Relaxed structures from a DFT study of the aqueous cleavage of the Si-N bond of Si(NHSiH3)(OH)2-NHSiH3 (a cluster model of silicon nitride) by OH⁻; 3 further explicit waters

They can include metastable forms and fragments. Learned potentials proposed many of the starting structures.

The reactants' complex (17 H, 2 N, 6 O and 3 Si atoms, charge -1, singlet), relaxed in B3LYP-D4 in a continuum of water:
28
pbc="F F F"
O 1.261 1.494 1.134
Si 0.734 0.087 0.427
O -0.868 0.025 0.353
N 1.346 -0.09 -1.187
Si 0.445 -0.444 -2.612
N 1.492 -1.169 1.344
Si 2.198 -2.609 0.715
O -2.124 2.037 -0.742
O -0.306 3.676 0.456
O -2.044 -2.322 0.064
O -2.148 0.619 2.613
H -1.7 -2.682 -0.766
H -0.731 4.088 1.223
H 2.347 0.048 -1.323
H 1.405 -0.621 -3.732
H -0.508 0.635 -2.992
H -0.357 -1.69 -2.478
H 0.73 2.299 0.927
H 1.295 -3.326 -0.223
H 2.501 -3.511 1.856
H 3.468 -2.366 -0.024
H -1.983 1.991 -1.699
H -1.654 1.222 -0.367
H -1.029 3.174 -0.002
H -1.583 -1.435 0.16
H -1.991 1.565 2.747
H -1.655 0.4 1.769
H 1.46 -1.094 2.361

The products' complex (17 H, 2 N, 6 O and 3 Si atoms, charge -1, singlet), relaxed in B3LYP-D4 in a continuum of water:
28
pbc="F F F"
O 1.14 -1.755 1.169
Si 0.795 -0.14 1.036
O 1.926 0.505 2.069
N 1.103 0.357 -0.601
Si 0.125 1.367 -1.595
N -0.446 -3.048 -0.735
Si 0.2 -2.767 -2.325
O -0.705 0.274 1.394
O -1.181 2.754 1.957
O -2.607 -1.041 0.144
O 1.454 3.219 2.433
H 0.626 -2.303 0.515
H 1.834 1.472 2.233
H 2.001 0.088 -1.002
H -0.028 2.749 -1.059
H -1.252 0.84 -1.78
H 0.769 1.468 -2.931
H -0.563 -4.022 -0.451
H -0.112 -3.883 -3.26
H -0.382 -1.517 -2.86
H 1.679 -2.639 -2.276
H -1.88 -0.52 0.614
H -1.028 1.776 1.711
H -1.449 3.184 1.131
H -2.756 -0.557 -0.682
H -1.296 -2.521 -0.496
H 0.472 3.154 2.295
H 1.562 3.507 3.352

An intermediate (17 H, 2 N, 6 O and 3 Si atoms, charge -1, singlet), relaxed in B3LYP-D4 in a continuum of water:
28
pbc="F F F"
O 0.451 1.643 0.047
Si 0.671 -0.023 -0.339
O -0.711 0.086 -1.459
N 1.68 -0.453 -1.702
Si 1.229 -0.366 -3.358
N -0.209 -1.223 0.618
Si -1.554 -2.096 -0.027
O 2.036 -0.151 0.828
O -1.459 0.365 2.701
O -1.916 2.561 0.992
O 1.314 0.697 3.339
H 1.059 1.942 0.738
H -1.334 0.799 -1.267
H 2.636 -0.746 -1.512
H 2.455 -0.693 -4.148
H 0.191 -1.34 -3.791
H 0.788 0.981 -3.813
H 0.344 -1.732 1.308
H -1.335 -2.734 -1.352
H -1.823 -3.211 0.931
H -2.803 -1.297 -0.095
H 2.826 0.333 0.548
H -1.077 -0.2 1.985
H -1.74 1.172 2.215
H -2.609 2.378 0.341
H -1.073 2.26 0.562
H 1.624 0.385 2.451
H 0.337 0.663 3.258

An intermediate (17 H, 2 N, 6 O and 3 Si atoms, charge -1, singlet), relaxed in B3LYP-D4 in a continuum of water:
28
pbc="F F F"
O 0.754 -0.671 -1.447
Si -0.114 0.716 -1.014
O 0.138 1.598 -2.474
N -1.832 0.757 -1.222
Si -2.675 1.647 -2.44
N -0.514 -0.485 0.773
Si -0.711 -2.237 0.565
O 0.696 1.756 -0.014
O 1.844 0.634 2.059
O 3.09 -0.847 0.227
O 1.45 -1.45 3.62
H 1.074 -0.628 -2.361
H 0.922 2.164 -2.467
H -2.437 0.249 -0.583
H -2.42 3.11 -2.404
H -4.126 1.444 -2.171
H -2.42 1.18 -3.828
H -1.325 -0.065 1.237
H -1.544 -2.491 -0.629
H 0.616 -2.869 0.446
H -1.41 -2.797 1.75
H 1.132 1.378 0.82
H 0.562 -1.338 3.988
H 2.309 1.304 2.579
H 2.715 -0.275 0.96
H 2.354 -0.882 -0.416
H 1.596 -0.63 3.045
H 0.276 -0.273 1.402
